Relaxed crystal structures

TmPO4 (I41/amd), relaxed in r2SCAN+rVV10:
{"group": "I4_1/amd", "origin": 2, "cell": {"a": 6.775, "c": 5.94}, "sites": [["Tm", "4a", 0, 0.75, 0.125], ["P", "4b", 0, 0.25, 0.375], ["O", "16h", 0, 0.0729, 0.2128]]}
